Relaxed structures from a DFT study of an ordered monolayer of the thiol C12H26S (R-SH → RS* + ½ H2, R = dodecyl) on bare Mo(110)

They can include metastable forms, forms that only their symmetry keeps from distorting, and reference structures, such as a clean host or a free molecule. Many lattices were held, and may come from another functional. Learned potentials proposed many of the starting structures, and made any amorphous part.

A slab (12 C, 25 H, 12 Mo and 1 S atoms), relaxed in rev-vdW-DF2 with the first 6 atoms held:
50
Lattice="0.9076 5.1342 0 -3.6304 2.5671 0 0 0 42" pbc="T T F"
Mo -1.815 1.284 1
Mo -2.723 3.851 1
Mo 0 3.851 1
Mo 0 0 3.223
Mo -0.908 2.567 3.223
Mo -1.815 5.134 3.223
Mo -2.706 3.865 5.435
Mo -0.912 6.4 5.444
Mo -0.001 3.851 5.457
Mo -0.904 2.543 7.604
Mo -3.615 2.556 7.599
Mo -1.808 5.121 7.677
S -0.298 4.087 9.413
H -2.793 4.39 11.11
C -0.642 4.572 11.184
H -0.625 5.675 11.177
H -1.961 2.918 11.625
C -1.95 4.021 11.726
H 0.223 4.21 11.765
C -2.13 4.421 13.195
H -0.661 1.692 13.272
H -2.103 5.527 13.277
C 0.217 1.338 13.845
H -3.439 2.799 13.785
H -1.26 4.063 13.779
C 0.086 1.77 15.305
H -2.07 1.598 15.431
H 0.11 2.877 15.361
H -2.656 3.993 15.87
C -1.178 1.259 15.994
H -0.291 5.286 15.951
C -1.292 1.713 17.449
H -1.276 2.821 17.488
H -2.537 6.661 17.601
H -0.394 1.383 18.006
H -1.649 5.228 18.13
C -1.637 6.336 18.159
H -2.643 2.781 19.634
C -1.738 6.806 19.609
H -0.256 4.027 19.792
H -1.736 1.36 20.158
C 0.656 3.721 20.342
H -2.973 5.18 20.326
C 0.56 4.206 21.788
H 0.545 5.313 21.797
H -1.597 3.951 22.003
H -2.152 6.481 22.331
C -0.666 3.667 22.522
H -0.643 2.565 22.575
H -0.726 4.051 23.552

A slab (12 C, 25 H, 12 Mo and 1 S atoms), relaxed in rev-vdW-DF2 with the first 6 atoms held:
50
Lattice="0.9076 5.1342 0 -3.6304 2.5671 0 0 0 42" pbc="T T F"
Mo -1.815 1.284 1
Mo -2.723 3.851 1
Mo 0 3.851 1
Mo 0 0 3.223
Mo -0.908 2.567 3.223
Mo -1.815 5.134 3.223
Mo -0.912 6.404 5.438
Mo -2.717 3.847 5.451
Mo 0.003 3.852 5.455
Mo -3.612 2.573 7.631
Mo -0.883 2.571 7.621
Mo -1.797 5.145 7.616
S -0.498 4.106 9.48
H -2.636 4.224 10.575
C -1.612 4.282 10.982
H -1.298 2.206 11.429
H -1.445 5.29 11.398
C -1.344 3.166 11.979
H -0.352 3.307 12.448
H -3.406 2.887 12.559
C -2.432 3.075 13.054
H -2.536 4.05 13.568
H -1.127 6.145 13.572
C -2.164 1.982 14.089
H -1.198 2.183 14.593
H 0.306 4.212 14.632
C -2.361 6.989 15.138
H -3.406 2.83 15.647
H -1.957 4.931 15.678
C -2.092 5.907 16.184
H -0.532 3.012 16.727
H -1.128 6.116 16.688
C 0.433 3.219 17.232
H 0.3 4.196 17.738
H -2.798 3.729 17.778
C -2.933 4.706 18.281
H -1.372 1.799 18.817
H -1.971 4.917 18.787
C -0.413 2.022 19.326
H -0.559 3.004 19.817
H -2.702 7.68 19.897
C -0.147 0.957 20.39
H -2.832 3.758 20.918
H -1.312 5.725 20.878
C -0.37 5.956 21.41
H -1.444 1.799 21.901
H 0.047 3.898 22.013
C -0.106 4.889 22.473
H 0.799 5.124 23.056
H -0.947 4.806 23.179

A slab (12 C, 25 H, 12 Mo and 1 S atoms), relaxed in rev-vdW-DF2 with the first 6 atoms held:
50
Lattice="0.9076 5.1342 0 -3.6304 2.5671 0 0 0 42" pbc="T T F"
Mo -1.815 1.284 1
Mo -2.723 3.851 1
Mo 0 3.851 1
Mo 0 0 3.223
Mo -0.908 2.567 3.223
Mo -1.815 5.134 3.223
Mo -2.71 3.862 5.435
Mo -0.91 6.403 5.447
Mo -0.002 3.851 5.457
Mo -0.908 2.546 7.614
Mo -2.713 7.687 7.609
Mo -1.813 5.12 7.654
S -0.351 4.131 9.43
H -2.909 4.469 11.074
H -0.802 5.82 11.068
C -0.767 4.719 11.153
H -2.037 3.042 11.652
C -2.061 4.148 11.708
H 0.101 4.441 11.775
H -0.789 1.856 13.228
C -2.259 4.598 13.16
H -2.247 5.706 13.203
H 0.07 0.415 13.782
C 0.088 1.522 13.816
H -1.391 4.27 13.764
C -0.056 1.987 15.265
H -0.034 3.095 15.299
H -2.213 1.818 15.375
H -2.803 4.222 15.845
C -1.327 1.485 15.95
H -0.44 5.511 15.918
C -1.454 1.952 17.399
H -1.438 3.061 17.43
H -2.701 6.904 17.531
H -0.562 1.626 17.969
H -1.82 5.471 18.071
C -1.807 6.579 18.099
C -1.923 7.05 19.548
H -2.828 3.025 19.573
H -0.443 4.272 19.705
H -1.928 1.603 20.107
H 0.463 2.855 20.243
C 0.462 3.964 20.264
H -0.576 0.414 21.727
C 0.35 4.441 21.713
H -1.81 4.184 21.9
H -2.369 6.715 22.265
C -0.885 3.896 22.428
H -0.861 2.794 22.472
H -0.957 4.27 23.461

A slab (24 C, 50 H, 28 Mo and 2 S atoms), relaxed in rev-vdW-DF2 with the first 14 atoms held:
104
Lattice="4.538 10.2683 0 -3.6304 2.5671 0 0 0 42" pbc="T T F"
Mo -1.815 1.284 1
Mo -2.723 3.851 1
Mo 0 3.851 1
Mo -0.908 6.418 1
Mo 1.815 6.418 1
Mo 0.908 8.985 1
Mo 3.63 8.985 1
Mo 0 0 3.223
Mo -0.908 2.567 3.223
Mo -1.815 5.134 3.223
Mo 0.908 5.134 3.223
Mo 0 7.701 3.223
Mo 2.723 7.701 3.223
Mo 1.815 10.268 3.223
Mo -2.738 3.852 5.381
Mo 0.926 9.002 5.431
Mo -1.813 1.292 5.474
Mo -0.002 3.854 5.497
Mo -0.904 6.42 5.464
Mo 1.794 6.398 5.463
Mo 3.634 8.973 5.452
Mo -0.006 0.028 7.616
Mo -0.904 2.559 7.591
Mo -1.856 5.103 7.592
Mo 0.022 7.721 7.587
Mo 2.705 7.711 7.625
Mo 1.82 10.278 7.655
Mo 0.892 5.133 7.807
S -0.843 6.345 9.37
S 0.433 11.32 9.421
H -1.324 1.092 10.67
H -2.15 2.619 10.998
H 1.497 6.359 11.079
C -0.646 6.203 11.223
C 1.118 11.147 11.156
C -2.075 1.565 11.332
H 0.677 7.892 11.349
H 1.177 10.062 11.342
H -0.696 5.121 11.435
H -1.52 6.698 11.678
C 0.67 6.827 11.65
H 3.983 9.012 11.821
H 0.511 1.643 12.442
C -1.624 1.496 12.795
H -0.276 3.193 12.763
H -0.553 9.43 12.963
C -0.26 2.128 13.071
H 2.941 10.705 13.12
C 0.933 6.702 13.153
H 2.26 8.401 13.26
H -2.385 1.982 13.437
H 0.926 5.633 13.444
C 2.266 7.332 13.552
H 0.11 7.176 13.721
H -1.36 4.729 14.297
C 0.123 2.023 14.548
H 1.479 3.71 14.616
H 0.124 0.955 14.846
H 1.107 9.954 14.788
C -2.156 5.206 14.902
C 2.594 7.221 15.039
H 3.926 8.924 15.105
H -0.666 2.501 15.162
H 2.601 6.153 15.336
C 0.308 10.421 15.396
H 1.791 7.694 15.636
H 0.331 5.24 16.182
C -1.82 5.077 16.387
H -0.483 6.775 16.503
H 2.807 10.479 16.623
H -1.817 4.004 16.668
C -0.481 5.701 16.778
C 0.663 10.304 16.877
H 1.002 2.973 16.986
H 1.991 12.01 16.958
H 0.675 9.234 17.165
C 2.006 10.937 17.236
H 3.494 8.201 17.486
H 1.984 5.77 18.082
C -0.165 5.561 18.266
H 1.136 7.283 18.417
H -0.038 0.734 18.492
H -0.145 4.486 18.535
C 1.158 6.206 18.678
C 2.354 10.8 18.718
H -0.876 2.25 18.841
H -0.989 6.003 18.858
H 2.374 9.726 18.988
C -0.852 1.173 19.102
H 1.544 11.246 19.326
H 0 8.899 19.992
C 1.473 6.054 20.167
H -1.988 3.863 20.384
H 1.518 4.978 20.418
H 2.738 7.818 20.386
C -0.514 1.019 20.586
C 2.782 6.731 20.571
H 0.752 2.783 20.779
H 0.637 6.469 20.761
H 4.071 10.211 20.838
C -2.831 4.265 20.971
H -1.34 1.436 21.192
H -0.625 9.152 21.64
H -2.596 4.125 22.038

A slab (24 C, 50 H, 28 Mo and 2 S atoms), relaxed in rev-vdW-DF2 with the first 14 atoms held:
104
Lattice="-9.076 2.5671 0 -0.9076 -5.1342 0 0 0 42" pbc="T T F"
Mo -2.723 -3.851 1
Mo -9.076 -1.284 1
Mo -6.353 -1.284 1
Mo -3.63 -1.284 1
Mo -0.908 -1.284 1
Mo -7.261 1.283 1
Mo -4.538 1.284 1
Mo -7.261 -2.567 3.223
Mo -4.538 -2.567 3.223
Mo -1.815 -2.567 3.223
Mo -8.168 0 3.223
Mo -5.446 0 3.223
Mo -2.723 0 3.223
Mo 0 0 3.223
Mo -3.638 -1.267 5.441
Mo -0.922 -1.299 5.44
Mo -7.257 1.304 5.44
Mo -5.45 -3.843 5.466
Mo -2.724 -3.844 5.473
Mo -9.074 -1.294 5.458
Mo -6.365 -1.274 5.455
Mo -7.277 -2.568 7.642
Mo -4.567 -2.561 7.639
Mo -1.86 -2.532 7.593
Mo -8.182 0.016 7.615
Mo -5.462 -0.006 7.638
Mo -2.692 -0.029 7.623
Mo -0.032 -0.017 7.656
S -8.656 -1.506 9.436
S -4.039 0.954 9.452
H -2.586 -1.444 10.521
H -3.014 -4.114 10.841
H -6.429 1.453 10.928
H -6.888 -1.167 10.99
C -3.102 0.587 11.027
C -7.888 -1.611 11.138
C -2.999 -0.886 11.385
H -4.006 -1.307 11.576
C -7.801 -3.024 11.687
H -4.51 -3.969 11.821
H -8.483 -0.943 11.784
H -7.909 1.709 11.869
H -1.6 -3.143 12.304
H -1.086 -0.674 12.354
C -2.094 -1.057 12.609
H -5.975 -2.615 12.766
H -5.483 0.006 12.78
C -6.971 -3.053 12.976
C -1.97 -2.491 13.118
H -2.972 -2.879 13.386
H -2.46 -0.414 13.433
C -5.884 0.681 13.56
H -7.429 -2.392 13.737
H -6.872 0.264 13.838
H -9.11 0.323 14.046
H -9.677 -2.145 14.11
C -1.044 -2.602 14.328
H -3.97 1.067 14.492
H -4.4 -1.426 14.594
C -4.959 0.657 14.778
C -0.937 -4.014 14.901
H -1.393 -1.913 15.121
H -1.943 -4.366 15.201
C -4.775 -0.737 15.375
H -5.351 1.342 15.555
H -5.763 -1.139 15.678
H -8.062 -1.179 15.795
H -7.701 1.492 15.906
C -9.068 -1.534 16.097
H -2.837 -0.38 16.268
H -3.31 -2.861 16.413
C -3.83 -0.765 16.575
C -8.041 2.197 16.689
H -9.406 -0.832 16.883
H -9.044 1.842 16.995
C -3.669 -2.156 17.188
H -4.195 -0.062 17.349
H -4.663 -2.534 17.498
H -6.999 -2.644 17.578
H -6.602 0.028 17.721
C -8.001 -3.003 17.885
H -1.722 -1.827 18.071
H -2.237 -4.295 18.243
C -2.72 -2.19 18.386
C -6.965 0.735 18.492
H -8.345 -2.295 18.663
H -7.969 0.369 18.783
C -2.582 -3.577 19.012
H -3.071 -1.473 19.153
H -3.581 -3.935 19.33
H -5.036 1.049 19.415
H -5.551 -1.439 19.569
C -6.039 0.684 19.708
H -0.632 -3.263 19.89
H -0.24 -0.61 20.078
C -1.63 -3.62 20.208
C -5.923 -0.714 20.313
H -6.406 1.392 20.474
H -6.904 -1.077 20.662
C -0.599 0.121 20.822
H -1.976 -2.902 20.975
H -5.235 -0.731 21.173
H -1.576 -0.237 21.187
H -9.882 -2.459 21.671

A slab (24 C, 50 H, 28 Mo and 2 S atoms), relaxed in rev-vdW-DF2 with the first 14 atoms held:
104
Lattice="0 7.7012 0 -6.3532 2.5671 0 0 0 42" pbc="T T F"
Mo -1.815 1.284 1
Mo -5.446 3.851 1
Mo -2.723 3.851 1
Mo 0 3.851 1
Mo -3.63 6.418 1
Mo -0.908 6.418 1
Mo -4.538 8.985 1
Mo 0 0 3.223
Mo -3.63 2.567 3.223
Mo -0.908 2.567 3.223
Mo -4.538 5.134 3.223
Mo -1.815 5.134 3.223
Mo -5.446 7.701 3.223
Mo -2.723 7.701 3.223
Mo -2.709 3.85 5.439
Mo -0.012 3.822 5.432
Mo -0.895 6.447 5.422
Mo -4.556 8.979 5.429
Mo -1.843 1.29 5.487
Mo -5.418 3.852 5.49
Mo -3.63 6.416 5.454
Mo -4.581 5.185 7.635
Mo -1.849 5.181 7.572
Mo -5.411 7.668 7.573
Mo -2.689 7.655 7.622
Mo -0.065 0.031 7.665
Mo -0.828 2.509 7.692
Mo -3.638 2.56 7.744
S -2.176 3.636 9.364
S -5.124 9.197 9.402
H -4.606 4.275 10.804
H -1.332 6.92 10.782
H -3.544 5.65 11.122
H -0.436 0.674 11.215
C -2.55 3.734 11.174
C -5.602 9.141 11.204
C -3.764 4.613 11.44
H -5.678 8.063 11.427
H -2.707 2.692 11.498
C -0.555 7.305 11.471
H -1.636 4.124 11.653
H -4.761 9.559 11.78
H -6.236 5.131 12.542
H -3.072 7.685 12.566
C -4.177 4.577 12.915
C -1.005 7.146 12.926
H -5.198 6.485 13.014
H -2.04 1.332 13.067
H -1.198 6.076 13.137
H -4.376 3.529 13.212
C -5.414 5.42 13.227
C -2.253 7.964 13.258
H -3.334 4.914 13.549
H -0.184 7.446 13.608
H -1.583 3.288 14.351
H -4.771 8.402 14.382
C -5.876 5.272 14.678
C -2.717 7.798 14.706
H -0.524 4.616 14.847
H -3.696 2.019 14.869
H -6.098 4.205 14.881
H -2.949 6.733 14.898
C -0.748 3.547 15.032
C -3.932 8.654 15.06
H -5.042 5.539 15.356
H -1.881 8.053 15.386
H -3.263 3.963 16.185
H -0.09 6.521 16.205
C -1.201 3.37 16.482
C -4.385 8.491 16.511
H -1.429 2.302 16.666
H -5.37 2.71 16.678
H -2.192 5.286 16.665
H -4.617 7.426 16.704
C -2.418 4.218 16.854
C -5.599 9.346 16.875
H -0.361 3.621 17.159
H -3.544 8.744 17.185
H -4.922 4.617 18.038
H -1.753 7.184 18.05
C -2.852 4.044 18.31
C -6.037 9.181 18.33
H -0.689 0.823 18.497
H -3.072 2.975 18.5
H -3.856 5.953 18.491
H -6.257 8.114 18.526
C -4.069 4.885 18.693
C -0.902 7.457 18.706
H -2.006 4.301 18.976
H -5.192 9.442 18.996
H -0.223 2.723 19.882
H -3.41 7.866 19.888
C -4.487 4.722 20.156
C -1.322 7.301 20.168
H -2.358 1.508 20.392
H -4.686 3.653 20.358
H -1.52 6.232 20.375
H -5.523 6.63 20.39
C -5.717 5.553 20.522
C -2.553 8.132 20.529
H -3.64 5.002 20.81
H -0.476 7.584 20.822
H -6.02 5.394 21.569
H -2.857 7.979 21.576

A slab (12 C, 25 H, 16 Mo and 1 S atoms), relaxed in rev-vdW-DF2 with the first 8 atoms held:
54
Lattice="-5.4456 0 0 -0.9076 -5.1342 0 0 0 42" pbc="T T F"
Mo -5.446 -3.851 1
Mo -2.723 -3.851 1
Mo -3.63 -1.284 1
Mo -0.908 -1.284 1
Mo -4.538 -2.567 3.223
Mo -1.815 -2.567 3.223
Mo -2.723 0 3.223
Mo 0 0 3.223
Mo -5.441 -3.859 5.449
Mo -3.624 -1.252 5.436
Mo -0.929 -1.308 5.44
Mo -2.722 -3.851 5.477
Mo -4.535 -2.558 7.604
Mo -1.862 -2.533 7.632
Mo -0.045 -0.006 7.641
Mo -2.663 -0.041 7.688
S -5.077 -4.094 9.365
H -0.608 -1.848 10.741
H -1.828 -3.065 11.13
C -5.242 -3.786 11.192
C -0.827 -2.692 11.425
H -4.236 -3.484 11.528
H -5.508 -4.749 11.66
H -1.604 -0.23 12.32
H -2.857 -1.365 12.829
C -0.848 -2.18 12.866
H -5.276 -1.841 13.144
C -1.828 -1.022 13.061
H -1.094 -3.001 13.567
H -3.449 -3.615 13.936
H -4.691 -4.739 14.5
C -1.783 -0.436 14.472
C -3.652 -4.402 14.689
H -0.749 -0.1 14.69
H -1.999 -1.232 15.21
H -4.336 -1.85 15.556
C -3.556 -3.798 16.089
H -5.557 -2.976 16.156
H -2.517 -3.458 16.268
C -4.516 -2.632 16.32
H -3.746 -4.586 16.844
H -5.195 -0.07 17.19
C -4.399 -2.015 17.714
H -0.961 -1.209 17.783
H -3.361 -1.661 17.872
C -5.369 -0.858 17.949
H -4.569 -2.797 18.479
H -1.538 -3.422 18.834
C -5.261 -0.247 19.347
H -5.132 -5.03 19.51
H -2.743 -4.569 19.454
C -1.701 -4.228 19.569
H -5.436 -1.036 20.102
H -1.6 -3.791 20.575

A slab (12 C, 25 H, 16 Mo and 1 S atoms), relaxed in rev-vdW-DF2 with the first 8 atoms held:
54
Lattice="5.4456 0 0 -1.8152 5.1342 0 0 0 42" pbc="T T F"
Mo 0.908 1.284 1
Mo 3.63 1.284 1
Mo 0 3.851 1
Mo 2.723 3.851 1
Mo 0 0 3.223
Mo 2.723 0 3.223
Mo -0.908 2.567 3.223
Mo 1.815 2.567 3.223
Mo 3.626 1.287 5.445
Mo 0.01 3.84 5.39
Mo 0.91 1.28 5.484
Mo 2.728 3.85 5.484
Mo -0.886 2.574 7.645
Mo -1.756 5.092 7.604
Mo 0.917 5.112 7.635
Mo 1.735 2.619 7.693
S 3.234 1.548 9.371
H 0.793 4.391 10.778
C 3.226 1.27 11.22
H 4.294 1.172 11.476
C 2.449 0.011 11.575
H 1.362 0.221 11.574
H 2.832 2.188 11.684
H 0.497 2.54 12.398
H 2.166 4.378 12.883
C 1.072 4.554 12.917
C 0.369 3.239 13.248
H -0.723 3.41 13.336
H 2.725 0.147 13.736
H 0.287 0.569 14.036
H 1.982 2.406 14.42
C 0.893 2.588 14.527
C 0.194 1.277 14.882
H 4.553 1.461 15.004
H 0.791 3.298 15.371
H 3.748 3.742 15.685
H 1.829 0.439 16.024
C 0.744 0.628 16.151
C 3.674 4.458 16.527
H 2.591 4.649 16.664
H 0.663 1.343 16.993
H 3.603 1.791 17.358
H -0.125 3.618 17.651
C -1.206 3.815 17.793
C 3.538 2.518 18.192
H 2.457 2.715 18.336
H -1.271 4.537 18.63
H 1.633 4.982 19.053
H -0.258 1.688 19.315
C 4.108 1.888 19.463
C 3.394 0.597 19.861
H 2.326 0.784 20.063
H 4.046 2.62 20.289
H 3.833 0.148 20.766

A slab (12 C, 25 H, 16 Mo and 1 S atoms), relaxed in rev-vdW-DF2 with the first 8 atoms held:
54
Lattice="3.6304 5.1342 0 -3.6304 2.5671 0 0 0 42" pbc="T T F"
Mo -1.815 1.284 1
Mo 0.908 1.284 1
Mo 0 3.851 1
Mo 2.723 3.851 1
Mo 0 0 3.223
Mo -0.908 2.567 3.223
Mo 1.815 2.567 3.223
Mo 0.908 5.134 3.223
Mo 0.009 3.841 5.408
Mo -1.824 1.289 5.458
Mo -2.718 3.856 5.474
Mo -0.908 6.413 5.472
Mo -3.624 2.565 7.648
Mo -0.874 2.562 7.634
Mo 1.789 2.594 7.584
Mo 0.927 5.11 7.629
S 1.393 6.693 9.438
H 2.284 3.684 10.503
H 0.251 0.435 11.02
C 0.559 7.078 11.079
H -0.254 5.088 11.269
C -0.608 6.136 11.322
H -2.284 1.841 11.845
H 0.446 2.92 12.147
C 2.345 3.824 12.67
H 1.963 4.863 12.703
H -2.044 4.381 12.927
C 1.2 2.852 12.958
H -0.535 6.319 13.483
H -1.361 2.167 13.863
C 0.536 3.108 14.311
H 0.136 4.14 14.335
H -0.183 1.089 14.623
C -0.582 2.123 14.649
H 1.308 3.067 15.105
H 0.506 6.576 15.575
C -1.226 2.386 16.01
H -1.626 3.419 16.034
H 1.688 5.503 16.336
C 1.288 6.536 16.36
H -0.445 2.347 16.796
H -1.263 5.879 17.297
H -3.376 2.704 17.745
C 0.649 6.803 17.722
H -0.085 4.789 18.038
C -0.474 5.826 18.074
H -2.2 1.626 18.507
H 0.594 2.596 19.034
C -1.1 6.085 19.445
H 2.148 4.556 19.479
C 1.404 2.541 19.783
H -1.86 4.068 19.796
H -0.312 6.026 20.22
H 0.961 2.754 20.769
